Relaxed surfaces of BaTe2Sb2La3 (P4/mmm)

Miller indices refer to the conventional cell with roughly a = 4.7 Å, c = 13.4 Å. A slab's termination, or an adsorbate's site, needn't be the most stable one. Unless it was free, the lattice is the bulk crystal's, which may come from another functional.

A (001) slab with BaTe beyond the crystal's formula (Ba2La3Sb2Te3), relaxed in r2SCAN+rVV10:
10
Lattice="4.6752 0 0 0 4.6752 0 0 0 29.0544" pbc="T T F"
Ba 0 0 7.924
Te 2.338 2.338 7.924
Sb 0 0 11.316
La 2.338 2.338 11.252
La 0 0 14.527
Te 2.338 2.338 14.527
Sb 0 0 17.739
La 2.338 2.338 17.802
Ba 0 0 21.131
Te 2.338 2.338 21.13

A (001) slab with LaTe beyond the crystal's formula (BaLa4Sb2Te3), relaxed in r2SCAN+rVV10:
10
Lattice="4.6752 0 0 0 4.6752 0 0 0 29.0544" pbc="T T F"
Te 2.338 2.338 7.807
La 0 0 8.079
Sb 0 0 11.135
La 2.338 2.338 11.191
Ba 0 0 14.527
Te 2.338 2.338 14.527
Sb 0 0 17.919
La 2.338 2.338 17.863
La 0 0 20.976
Te 2.338 2.338 21.248
